Relaxed structures from a DFT study of Ge on Al's site in ScAl7N8 (Cm)

They can include metastable forms and reference structures, such as a clean host or a free molecule. Learned potentials proposed many of the starting structures, and made any amorphous part.

A periodic cell (Al27GeN32Sc4, charge -1), relaxed in r2SCAN:
64
Lattice="-5.0116 6.3218 5.4805 5.0116 6.3218 -5.4805 -5.0257 6.3218 -5.484" pbc="T T T"
Al -0.011 10.897 -8.191
N -0.647 9.276 -7.517
Al -2.493 9.482 -7.369
Al -2.518 15.793 -7.319
Al -2.423 12.515 -7.236
N -0.777 11.8 -6.814
Sc -0.11 9.671 -5.587
N 1.984 6.336 -5.462
N -2.938 6.36 -5.479
Al 0.035 6.357 -5.478
N -3.006 9.525 -5.497
N 1.999 9.522 -5.493
Al -4.96 9.553 -5.51
N -3.031 15.815 -5.455
Sc -5.018 6.366 -5.392
N -3.034 12.673 -5.43
Al -4.986 15.793 -5.427
Al 0.003 12.553 -5.342
Al -2.401 7.942 -4.581
N -5.643 8.115 -4.584
N -0.523 7.887 -4.548
Al 2.502 7.956 -4.547
N -5.618 10.996 -4.514
Al -2.443 11.122 -4.522
Al -2.479 14.211 -4.534
N -5.614 14.288 -4.524
N -5.622 17.284 -4.48
N -0.598 11.149 -4.26
N 1.879 4.723 -2.765
Al 0.001 4.765 -2.782
Al 0.047 7.899 -2.764
N -2.964 7.999 -2.782
Al -4.972 11.071 -2.766
Al -4.958 14.135 -2.779
N -3.103 4.735 -2.748
N 1.98 7.846 -2.696
Ge -4.996 7.889 -2.736
N -3.077 11.072 -2.706
N -3.055 14.226 -2.723
Al 0.066 11.08 -2.606
N -0.658 6.332 -2.006
N -5.653 9.56 -1.964
N -0.548 3.186 -1.852
Al -2.542 6.347 -1.875
Al -2.464 3.171 -1.822
Al -2.396 9.522 -1.827
N -0.481 9.467 -1.77
N -5.54 12.61 -1.836
Al -7.449 12.653 -1.829
Al -2.482 12.651 -1.822
N -0.598 12.666 -1.843
Sc -0.044 6.326 -0.062
N -3.046 6.331 0.003
Sc -5.024 9.465 -0.028
N -2.95 9.488 -0.014
Al -2.479 4.733 0.946
Al -2.471 7.918 0.935
Al -7.478 11.098 0.93
Al -2.48 11.057 0.939
N -5.603 11.168 0.937
N -5.612 7.799 0.992
N -3.099 7.874 2.74
N -3.053 4.755 2.781
Al -4.997 7.885 2.76

A periodic cell (Al27GeN32Sc4, charge -3), relaxed in r2SCAN:
64
Lattice="-5.0116 6.3218 5.4805 5.0116 6.3218 -5.4805 -5.0257 6.3218 -5.484" pbc="T T T"
Al -0.039 10.955 -8.221
N -0.649 9.294 -7.535
Al -2.488 9.505 -7.373
Al -2.522 15.783 -7.35
Al -2.477 12.52 -7.261
N -0.867 11.742 -6.794
Sc -0.162 9.729 -5.592
N 1.918 6.322 -5.468
N -2.922 6.38 -5.469
N -3.008 9.548 -5.496
N 1.911 9.587 -5.513
N -3.042 15.815 -5.465
N -3.062 12.7 -5.437
Al -4.994 15.813 -5.439
Sc -5.026 6.467 -5.198
N -0.523 7.898 -4.574
Al -2.404 7.956 -4.572
Al 2.451 7.983 -4.601
N -5.609 11.017 -4.53
Al -2.429 11.163 -4.53
Al -2.497 14.222 -4.508
N -5.608 14.304 -4.524
N -5.666 17.261 -4.496
N -0.585 11.234 -4.275
N -3.108 4.748 -2.754
N 1.86 4.722 -2.789
Al -0.009 4.758 -2.841
Al 0.026 7.911 -2.785
N -2.853 7.993 -2.758
Al -4.983 11.038 -2.78
Al -4.969 14.14 -2.772
N 1.949 7.846 -2.72
N -3.075 11.078 -2.705
N -3.072 14.226 -2.695
Al 0.057 11.122 -2.605
Ge -4.861 7.678 -2.351
N -0.627 6.321 -2.034
N -5.688 9.521 -2.04
N -0.561 3.237 -1.892
Al -2.504 6.347 -1.862
N -5.563 12.601 -1.864
Al -2.475 3.185 -1.809
Al -2.383 9.525 -1.821
N -0.47 9.482 -1.787
Al -7.474 12.656 -1.819
Al -2.457 12.653 -1.788
N -0.58 12.652 -1.769
Al 0.041 3.249 -0.06
Sc -0.072 6.34 -0.071
Sc -5.024 9.334 -0.105
N -2.967 6.322 0.028
Al -4.997 6.373 0.025
N -2.941 9.481 -0.018
Al -5.015 12.661 -0.021
N -0.802 1.858 0.612
Al -2.465 7.924 0.946
Al -7.472 11.098 0.914
N -5.608 11.134 0.886
Al -2.505 11.057 0.916
Al -2.481 4.731 0.954
N -5.661 7.804 1.094
N -3.062 4.761 2.783
Al -5.021 7.883 2.824
N -3.107 7.887 2.754

A periodic cell (Al27GeN32Sc4, charge -2, atomic moments summing to 0.5 μB), relaxed in r2SCAN:
64
Lattice="-5.0116 6.3218 5.4805 5.0116 6.3218 -5.4805 -5.0257 6.3218 -5.484" pbc="T T T"
Al -0.016 10.956 -8.217
N -0.635 9.298 -7.533
Al -2.478 9.495 -7.37
Al -2.519 15.796 -7.335
Al -2.449 12.51 -7.237
N -0.827 11.757 -6.791
Sc -0.122 9.701 -5.594
Al 0.031 6.342 -5.485
N 1.974 6.336 -5.456
N -2.918 6.356 -5.475
N -3.003 9.531 -5.495
N 1.983 9.534 -5.494
Al -4.969 9.554 -5.495
N -3.037 15.806 -5.461
Al -0.002 12.621 -5.392
N -3.046 12.681 -5.427
Al -4.99 15.788 -5.438
Sc -5.007 6.388 -5.276
Al -2.39 7.942 -4.586
N -0.513 7.888 -4.565
N -5.677 8.154 -4.57
Al 2.502 7.967 -4.545
N -5.617 11.018 -4.524
Al -2.428 11.136 -4.527
Al -2.485 14.212 -4.518
N -5.615 14.285 -4.526
N -5.65 17.248 -4.501
N -0.584 11.191 -4.262
N -3.088 4.725 -2.751
Al -0.004 4.745 -2.805
N 1.87 4.717 -2.774
Al 0.043 7.899 -2.779
N -2.913 7.995 -2.786
Al -4.976 11.072 -2.774
Al -4.961 14.144 -2.777
N 1.971 7.84 -2.696
N -3.07 11.078 -2.707
N -3.061 14.222 -2.708
Ge -4.929 7.77 -2.643
Al 0.062 11.104 -2.598
N -0.647 6.321 -2.028
N -5.687 9.581 -2.011
Al -2.529 6.342 -1.882
Al -2.466 3.17 -1.815
N -0.548 3.191 -1.839
Al -2.391 9.521 -1.831
N -0.476 9.467 -1.784
N -5.542 12.618 -1.844
Al -7.452 12.654 -1.824
Al -2.465 12.652 -1.804
N -0.583 12.669 -1.786
Sc -0.052 6.332 -0.076
Sc -5.028 9.378 -0.106
N -3.025 6.328 0.002
N -2.95 9.478 -0.028
Al -2.483 4.736 0.948
Al -2.472 7.918 0.933
Al -2.496 11.044 0.926
Al -7.46 11.083 0.921
N -5.588 11.129 0.909
N -5.636 7.797 1.054
N -3.094 7.88 2.746
N -3.062 4.767 2.779
Al -4.997 7.882 2.795

A periodic cell (Al27GeN32Sc4, atomic moments summing to 0.6 μB), relaxed in r2SCAN:
64
Lattice="-5.0116 6.3218 5.4805 5.0116 6.3218 -5.4805 -5.0257 6.3218 -5.484" pbc="T T T"
Al 0.021 10.991 -8.231
N -0.642 9.457 -7.414
Al -2.525 9.47 -7.328
N -0.596 12.518 -7.298
Al -2.496 12.607 -7.305
Al -2.606 15.827 -7.324
Al 0.038 6.3 -5.453
N -3.038 9.472 -5.467
Sc 0.001 9.491 -5.485
N 2.08 9.466 -5.464
N -2.978 12.633 -5.476
Al -5.004 15.796 -5.456
N -3.062 15.793 -5.458
Sc -5.03 6.33 -5.449
N 1.998 6.322 -5.449
Al -4.985 9.48 -5.421
Al -2.439 7.875 -4.579
N -0.563 7.802 -4.513
Al 2.549 7.911 -4.493
N -5.606 10.983 -4.506
Al -2.472 11.074 -4.539
N -0.595 11.162 -4.493
Al -2.488 14.199 -4.53
N -5.615 14.311 -4.493
N -5.607 17.286 -4.503
N -5.577 7.996 -4.367
N -2.986 7.9 -2.763
Al -4.996 11.102 -2.752
N -3.08 4.707 -2.726
Al 0.018 4.723 -2.745
N 1.916 4.727 -2.732
Al 0.016 7.868 -2.745
N 1.921 7.874 -2.702
N -3.086 11.044 -2.72
Al 0.009 11.098 -2.736
Al -4.995 14.235 -2.734
N -3.091 14.228 -2.717
Ge -4.949 7.945 -2.531
N -0.621 6.298 -1.955
N -5.768 9.631 -1.962
N -0.632 12.645 -1.901
Al -2.439 3.141 -1.814
N -0.525 3.138 -1.789
Al -2.49 6.29 -1.844
Al -2.413 9.487 -1.825
N -0.507 9.479 -1.832
Al -7.465 12.637 -1.833
Al -2.513 12.642 -1.829
N -5.546 12.659 -1.819
Sc -5.022 9.424 -0.066
Al -4.987 6.341 0.021
N -3.027 6.311 0.005
Sc -0.017 6.326 -0.015
N -2.933 9.482 -0.014
N -7.969 12.627 -0.005
Al -2.465 4.725 0.948
Al -2.472 7.912 0.936
Al -2.469 11.035 0.945
Al -7.47 11.057 0.936
N -5.628 7.8 1.012
N -5.588 11.118 0.972
N -3.111 4.776 2.742
Al -4.992 7.875 2.756
N -3.083 7.88 2.751

A periodic cell (Al27GeN32Sc4, charge -5), relaxed in r2SCAN:
64
Lattice="-5.0116 6.3218 5.4805 5.0116 6.3218 -5.4805 -5.0257 6.3218 -5.484" pbc="T T T"
Al -0.007 10.936 -8.203
N -0.63 9.26 -7.553
Al -2.454 9.552 -7.366
Al -2.554 15.76 -7.386
Al -2.369 12.654 -7.302
N -0.806 11.573 -6.689
Sc -0.112 9.72 -5.605
N 1.951 6.318 -5.476
N -2.934 6.364 -5.472
N -3.023 9.552 -5.512
N 1.957 9.598 -5.534
N -3.026 15.799 -5.459
Al -0.003 12.623 -5.375
N -3.023 12.694 -5.445
Al -4.971 15.817 -5.423
Sc -5.037 6.464 -5.111
N -0.505 7.871 -4.708
Al -2.366 7.964 -4.625
N -5.596 11.053 -4.554
Al 2.413 7.997 -4.544
Al -2.417 11.149 -4.545
Al -2.46 14.208 -4.522
N -5.604 14.291 -4.544
N -5.669 17.234 -4.474
N -0.59 11.178 -4.207
N -3.085 4.703 -2.786
Al 0.006 4.769 -2.837
N 1.889 4.765 -2.778
Al -0.268 7.949 -2.814
N 1.691 7.951 -2.775
N -2.452 8.068 -2.819
Al -4.98 11.059 -2.795
Al -4.951 14.125 -2.797
N -3.075 11.116 -2.715
N -3.054 14.223 -2.705
Al 0.076 11.141 -2.549
Ge -5.271 7.343 -2.237
N -0.7 6.264 -2.029
N -5.733 9.619 -2.041
N -0.536 3.225 -1.878
Al -2.667 6.429 -1.923
N -5.552 12.613 -1.88
Al -2.447 3.193 -1.827
Al -2.37 9.569 -1.825
Al -7.457 12.668 -1.819
Al -2.431 12.666 -1.791
N -0.476 9.577 -1.707
N -0.557 12.69 -1.725
Sc -5.063 9.271 -0.197
Sc -0.035 6.35 -0.139
Al 0.031 3.247 -0.04
N -3.007 6.338 0.05
N -2.976 9.482 -0.026
Al -4.98 12.634 -0.049
N -0.797 1.875 0.712
Al -2.466 4.754 0.944
Al -2.467 7.93 0.936
Al -7.443 11.082 0.904
N -5.576 11.102 0.869
Al -2.505 11.05 0.924
N -5.63 7.775 1.136
N -3.058 4.802 2.773
Al -4.983 7.895 2.847
N -3.08 7.913 2.761

A periodic cell (Al27GeN32Sc4, charge -4, atomic moments summing to 0.5 μB), relaxed in r2SCAN:
64
Lattice="-5.0116 6.3218 5.4805 5.0116 6.3218 -5.4805 -5.0257 6.3218 -5.484" pbc="T T T"
Al 0.004 10.909 -8.194
N -0.637 9.256 -7.548
Al -2.467 9.534 -7.366
Al -2.597 15.77 -7.373
Al -2.351 12.646 -7.308
N -0.768 11.612 -6.707
Sc -0.104 9.712 -5.606
N 1.968 6.324 -5.472
N -2.94 6.359 -5.479
Al -4.996 9.546 -5.495
N -3.029 9.542 -5.509
N 1.984 9.575 -5.527
N -3.006 12.691 -5.453
N -3.03 15.807 -5.453
Al 0.01 12.587 -5.357
Al -4.973 15.816 -5.413
Sc -5.037 6.426 -5.222
N -0.507 7.873 -4.708
Al -2.367 7.96 -4.622
N -5.772 8.161 -4.626
Al 2.409 7.987 -4.518
N -5.605 11.034 -4.543
Al -2.431 11.139 -4.54
Al -2.467 14.211 -4.531
N -5.605 14.285 -4.546
N -5.65 17.259 -4.462
N -0.6 11.172 -4.213
N -3.088 4.716 -2.778
Al 0.014 4.766 -2.81
N 1.895 4.757 -2.771
Al -0.279 7.951 -2.809
N 1.668 7.959 -2.765
N -2.427 8.063 -2.81
Al -4.991 11.039 -2.787
Al -4.956 14.12 -2.796
N -3.088 11.103 -2.712
N -3.055 14.225 -2.715
Al 0.073 11.138 -2.561
Ge -5.336 7.501 -2.425
N -0.693 6.258 -2.01
N -5.752 9.583 -2.015
N -0.538 3.2 -1.859
Al -2.641 6.427 -1.92
N -5.548 12.598 -1.874
Al -2.45 3.191 -1.831
Al -2.363 9.57 -1.819
Al -7.453 12.668 -1.825
Al -2.454 12.664 -1.804
N -0.575 12.705 -1.764
N -0.475 9.594 -1.696
Sc -0.019 6.337 -0.127
Sc -5.049 9.348 -0.147
N -3.029 6.345 0.031
N -2.97 9.491 -0.018
Al -4.971 12.644 -0.04
Al -2.469 4.756 0.938
Al -2.464 7.93 0.929
Al -7.452 11.089 0.911
N -5.578 11.117 0.89
Al -2.495 11.056 0.936
N -5.62 7.787 1.072
N -3.085 7.905 2.749
N -3.061 4.807 2.767
Al -4.983 7.9 2.807

A periodic cell (Al27GeN32Sc4, charge -1), relaxed in r2SCAN:
64
Lattice="-5.0116 6.3218 5.4805 5.0116 6.3218 -5.4805 -5.0257 6.3218 -5.484" pbc="T T T"
Al 0.034 11.029 -8.151
N -0.643 9.46 -7.386
Al -2.522 9.484 -7.317
Al -2.456 12.643 -7.304
N -0.545 12.644 -7.29
Al -2.522 15.802 -7.315
Sc 4.858 6.323 -5.479
Sc -0.015 9.409 -5.451
Al -4.966 9.495 -5.454
N -3.04 9.5 -5.469
N 2.071 9.452 -5.455
N -2.947 12.642 -5.473
Al -4.971 15.79 -5.459
N -3.048 15.782 -5.471
N 2.664 6.326 -5.442
Sc -5.02 12.643 -5.449
Al -2.585 7.878 -4.515
Al 2.672 7.927 -4.507
N -5.612 10.958 -4.515
Al -2.461 11.073 -4.532
N -0.582 11.129 -4.525
Al -2.462 14.213 -4.533
N -5.614 14.328 -4.517
N -0.727 7.835 -4.399
N -5.483 8.063 -4.424
N -5.485 17.225 -4.428
Al 0.034 11.059 -2.764
Al -5.019 14.235 -2.752
N -3.093 4.725 -2.653
Al 0.01 4.752 -2.698
N 1.933 4.758 -2.729
Al -4.974 7.937 -2.669
N -3.087 7.916 -2.658
Al 0.013 7.883 -2.703
N 1.934 7.885 -2.728
Al -5.019 11.055 -2.747
N -3.089 11.063 -2.714
N -3.089 14.224 -2.715
N -5.721 12.647 -2.039
N -0.549 12.642 -2.036
N -0.615 6.32 -1.894
N -5.655 9.505 -1.904
Al -7.569 12.644 -1.852
Al -2.444 3.144 -1.801
N -0.529 3.143 -1.801
Al -2.502 6.32 -1.807
Al -2.444 9.498 -1.803
N -0.53 9.495 -1.81
Al -2.429 12.643 -1.831
Al -4.988 6.321 0.034
N -3.036 6.322 0.041
N -2.937 9.513 0.024
Sc -5.025 9.557 0.031
N -8.033 12.641 -0.011
Ge -4.992 12.627 0.004
Al -2.464 4.715 0.952
N -5.594 7.834 0.955
Al -2.465 7.928 0.951
Al -2.342 11.042 0.97
Al -7.608 11.079 0.968
N -5.76 11.101 1.099
N -3.098 4.714 2.742
Al -4.979 7.904 2.717
N -3.1 7.929 2.742

A periodic cell (Al27GeN32Sc4, charge -3), relaxed in r2SCAN:
64
Lattice="-5.0116 6.3218 5.4805 5.0116 6.3218 -5.4805 -5.0257 6.3218 -5.484" pbc="T T T"
Al 0.036 11.027 -8.122
N -0.669 9.458 -7.41
Al -2.532 9.477 -7.335
Al -2.462 12.633 -7.298
N -0.561 12.626 -7.284
Al -2.537 15.804 -7.322
N 2.107 9.429 -5.457
Al -4.988 9.466 -5.475
N -3.09 9.494 -5.521
N -2.934 12.633 -5.47
N -3.017 15.817 -5.457
Sc -0.002 9.199 -5.45
Al -4.933 15.841 -5.424
Sc -5.015 12.616 -5.344
Al -2.389 11.016 -4.59
N -0.519 11.113 -4.601
Al -2.423 14.225 -4.561
Al -2.611 7.916 -4.477
Al 2.651 7.893 -4.524
N -5.605 10.885 -4.504
N -5.588 14.381 -4.546
N -5.493 8.004 -4.449
N -5.482 17.267 -4.4
N -0.917 8.228 -4.075
N -3.008 11.013 -2.795
Al 0.018 11.037 -2.817
Al -5.02 14.26 -2.775
Al 0.015 4.789 -2.696
N 1.938 4.76 -2.739
Al -5.016 7.905 -2.67
N 1.934 7.87 -2.723
Al -4.973 11.025 -2.694
N -3.074 14.219 -2.741
N -3.085 4.725 -2.65
N -3.163 7.885 -2.601
Al 0.012 7.92 -2.613
N -5.787 12.656 -2.343
N -0.553 12.647 -2.082
N -5.702 9.458 -1.949
Al -2.419 12.603 -1.882
Al -7.567 12.656 -1.906
Al -2.439 3.135 -1.801
N -0.534 3.145 -1.825
Al -2.487 6.32 -1.786
N -0.592 6.326 -1.811
Al -2.394 9.468 -1.832
N -0.484 9.557 -1.713
Ge -4.816 12.459 -0.366
Al -4.967 6.328 0.026
N -2.893 9.495 0.009
Sc -4.98 9.685 -0.045
N -2.403 12.618 0.01
Sc -0.139 12.623 -0.042
N -8.02 12.669 -0.036
N -3.007 6.311 0.054
N -5.57 7.868 0.912
Al -2.441 7.931 0.937
Al -2.454 4.685 0.959
Al -2.337 11.022 0.956
Al -7.538 11.13 0.97
N -5.719 11.183 1.123
N -3.121 4.707 2.736
Al -4.99 7.922 2.669
N -3.121 7.94 2.712

A periodic cell (Al55GeN64Sc8, charge +1), relaxed in r2SCAN:
128
Lattice="-10.0372 -6.3218 -0.0035 10.0372 -6.3218 0.0035 0.0141 -6.3218 10.9645" pbc="T T T"
N -2.958 -9.48 0
Al 0.034 -9.48 0.026
N 1.991 -9.48 0.02
N -7.98 -6.322 -0.001
Ge -4.984 -6.322 0.029
N -3.056 -6.323 0.016
N 2.085 -6.322 0.002
Al 5.06 -6.322 0.027
N 7.013 -6.322 0.021
N -2.958 -3.164 0
Al 0.034 -3.164 0.026
N 1.991 -3.163 0.02
Al -2.463 -11.05 0.949
Al 2.511 -11.076 0.946
Al -7.525 -7.89 0.943
N -0.579 -10.965 0.989
N -0.58 -7.986 0.984
Al -2.45 -7.941 0.96
Al 2.559 -7.886 0.952
Al 7.574 -7.916 0.953
N -5.611 -7.796 0.985
N 4.443 -7.808 0.991
N -5.611 -4.847 0.984
Al 2.56 -4.757 0.952
N 4.443 -4.836 0.99
Al -2.45 -4.703 0.959
N -0.581 -4.657 0.984
N -0.579 -1.679 0.989
Al -4.981 -11.085 2.748
Al -10.007 -7.922 2.748
N -3.075 -11.078 2.758
Al 0.03 -11.043 2.752
N 1.944 -11.047 2.756
N -8.093 -7.918 2.753
Al -4.979 -7.884 2.772
N -3.08 -7.887 2.752
Al 0.035 -7.918 2.751
N 1.941 -7.915 2.756
Al 5.056 -7.879 2.752
N 6.962 -7.887 2.761
Al -4.979 -4.759 2.772
N -3.081 -4.757 2.751
Al 0.034 -4.726 2.751
N 1.941 -4.728 2.756
N -0.624 -9.48 3.544
N -5.644 -6.322 3.537
N 4.395 -6.321 3.547
N -0.624 -3.164 3.544
Al 2.505 -12.643 3.646
Al -2.505 -9.486 3.644
Al 7.532 -9.479 3.647
Al 2.51 -6.322 3.643
Al -2.431 -12.644 3.66
N -0.513 -12.643 3.665
Al -7.456 -9.487 3.656
N -5.537 -9.481 3.654
Al 2.581 -9.479 3.659
N 4.5 -9.483 3.658
Al -2.431 -6.322 3.661
N -0.519 -6.322 3.663
N -2.947 -12.644 5.482
Al 0.043 -12.644 5.515
N 1.998 -12.644 5.5
Sc 5.015 -12.644 5.486
N -7.961 -9.485 5.478
Al -4.979 -9.483 5.511
N -3.027 -9.485 5.497
Sc 0.002 -9.483 5.481
N 2.076 -9.481 5.481
Al 5.059 -9.483 5.514
N 7.011 -9.481 5.5
Sc 10.04 -9.483 5.484
N -2.95 -6.322 5.479
Al 0.04 -6.322 5.512
N 1.994 -6.322 5.499
Sc 5.02 -6.322 5.481
Al -2.456 -14.21 6.422
Al 2.558 -14.24 6.43
Al -7.482 -11.05 6.423
Al -2.456 -11.078 6.423
Al 7.578 -11.078 6.429
Al 2.558 -11.047 6.43
Al -2.46 -7.888 6.425
Al 2.556 -7.915 6.427
N -0.575 -14.13 6.475
N -0.575 -11.157 6.475
N -5.596 -10.973 6.476
N 4.442 -10.968 6.475
N -5.595 -7.997 6.471
N 4.442 -7.992 6.479
N -0.576 -7.81 6.47
N -0.576 -4.834 6.47
N -3.073 -14.236 8.242
Al 0.042 -14.206 8.232
N 1.95 -14.208 8.243
Al -10.001 -11.08 8.225
N -8.087 -11.078 8.238
N -3.073 -11.053 8.242
Al 0.042 -11.082 8.232
N 1.95 -11.08 8.243
Al -4.971 -11.019 8.22
Al 5.063 -11.049 8.23
N 6.97 -11.046 8.243
Al -4.974 -7.917 8.227
N -3.067 -7.92 8.239
Al 0.036 -7.886 8.229
N 1.95 -7.888 8.242
Al 5.067 -7.948 8.223
N -0.617 -12.644 9.041
N -5.636 -9.48 9.033
N 4.402 -9.486 9.036
N -0.616 -6.322 9.027
Al -2.423 -15.807 9.139
N -0.509 -15.803 9.146
Al 2.514 -15.802 9.124
Al -7.489 -12.644 9.138
Al -2.485 -12.645 9.097
Al 2.599 -12.644 9.139
N 4.514 -12.644 9.146
Al 7.536 -12.644 9.124
Al -2.423 -9.481 9.139
N -0.509 -9.484 9.146
Al 2.514 -9.487 9.124
N -5.539 -12.644 9.163
Sc 5.028 -15.785 10.96
Sc 0.041 -12.644 10.962
Sc 10.026 -12.644 10.965
Sc 5.029 -9.502 10.96

A periodic cell (Al55GeN64Sc8, charge -1), relaxed in r2SCAN:
128
Lattice="-10.0372 -6.3218 -0.0035 10.0372 -6.3218 0.0035 0.0141 -6.3218 10.9645" pbc="T T T"
N -2.956 -9.481 0.015
Al 0.039 -9.502 0.027
Sc -5.035 -9.42 0.014
N -2.394 -6.379 0.033
Sc -0.136 -6.34 0.01
N 2.042 -6.317 0.009
Al 5.034 -6.326 0.035
N 6.998 -6.327 0.024
Sc -5.026 -3.245 0.029
N -2.932 -3.176 0.019
Al 0.06 -3.141 0.036
N 2.014 -3.125 0.019
Al -2.485 -11.053 0.95
Al 2.534 -7.886 0.938
Al -7.5 -7.831 0.932
Al 2.535 -4.755 0.938
Al -2.374 -4.743 0.94
N -0.598 -10.982 1.005
Al 2.408 -11.041 0.99
Al -2.344 -7.955 0.972
Al 7.56 -7.929 0.954
N 4.437 -7.822 0.98
N -5.608 -7.693 0.967
N 4.437 -4.81 0.978
N -0.487 -4.591 1.026
N -0.591 -1.666 0.999
N -0.476 -8.08 1.053
N -5.835 -4.702 1.176
Al -4.992 -11.07 2.739
Al 5.038 -7.887 2.746
Al -4.973 -7.837 2.734
N -3.086 -4.76 2.742
N -3.083 -11.077 2.765
Al 5.03 -11.06 2.805
Al -0.022 -11.046 2.781
N 1.86 -11.044 2.818
Al -10.015 -7.917 2.751
N -8.102 -7.899 2.751
N -3.069 -7.885 2.753
Al 0.074 -7.938 2.784
N 1.974 -7.918 2.783
N 6.949 -7.893 2.765
Al 0.071 -4.711 2.766
N 1.972 -4.718 2.775
N 4.408 -6.311 3.549
Al -7.444 -9.463 3.648
N -5.528 -9.451 3.637
N -0.649 -9.479 3.579
Al 7.525 -9.488 3.643
N -5.653 -6.314 3.578
Al -2.426 -6.32 3.65
N -0.627 -3.158 3.559
Al -2.457 -12.652 3.668
N -0.547 -12.656 3.68
Al 2.494 -12.631 3.655
Al -2.524 -9.477 3.655
Al 2.586 -9.488 3.674
N 4.502 -9.467 3.705
N -0.504 -6.319 3.666
Al 2.528 -6.317 3.651
N -2.957 -12.647 5.494
Al 0.03 -12.646 5.521
N 1.986 -12.644 5.514
Sc 5.022 -12.646 5.505
N -7.958 -9.475 5.471
Al -4.984 -9.473 5.502
N -3.04 -9.485 5.507
Sc 0.003 -9.482 5.493
N 2.073 -9.483 5.496
Al 5.062 -9.484 5.526
N 7.011 -9.485 5.507
N -2.946 -6.323 5.478
Al 0.036 -6.322 5.517
N 1.994 -6.32 5.507
Sc 5.008 -6.322 5.495
Sc 0.005 -3.165 5.483
Al -2.463 -14.211 6.439
Al 2.566 -14.239 6.433
Al -2.466 -11.081 6.44
Al 7.569 -11.079 6.434
Al -7.477 -11.041 6.428
Al 2.566 -11.046 6.436
Al -2.473 -7.892 6.433
Al 2.557 -7.918 6.439
N -0.58 -14.143 6.466
N -0.582 -11.151 6.467
N -5.595 -10.951 6.455
N 4.447 -10.97 6.485
N -5.591 -7.998 6.481
N 4.438 -8.01 6.463
N -0.594 -7.807 6.469
N -0.59 -4.836 6.466
Al 0.069 -14.218 8.218
N 1.968 -14.223 8.235
N -8.135 -11.058 8.218
Al -4.989 -11.064 8.232
Al 0.071 -11.073 8.22
N 1.972 -11.064 8.242
N 6.957 -11.047 8.247
N -3.081 -7.931 8.247
Al 0.008 -7.896 8.229
N 1.9 -7.909 8.23
Al 5.041 -7.917 8.219
Al 0.009 -4.752 8.226
N -3.078 -14.226 8.252
N -3.069 -11.073 8.252
Al 5.047 -11.047 8.251
Al -4.994 -7.939 8.252
N -5.688 -12.668 8.971
N -0.524 -12.645 8.954
N -5.645 -9.505 9.043
N 4.409 -9.476 9.042
N -0.642 -6.323 9.012
N -0.531 -15.801 9.146
Al 2.513 -15.815 9.129
Al -2.402 -12.653 9.133
Al -7.534 -12.642 9.103
Al 7.514 -12.65 9.128
Al 2.523 -9.471 9.126
Al -2.443 -15.794 9.152
Al 2.566 -12.646 9.162
N 4.497 -12.649 9.151
Al -2.435 -9.504 9.159
N -0.515 -9.49 9.152
N -8.02 -12.613 10.947
Ge -4.949 -12.401 10.95
N 1.965 -15.798 10.963
Sc 9.992 -12.646 10.96
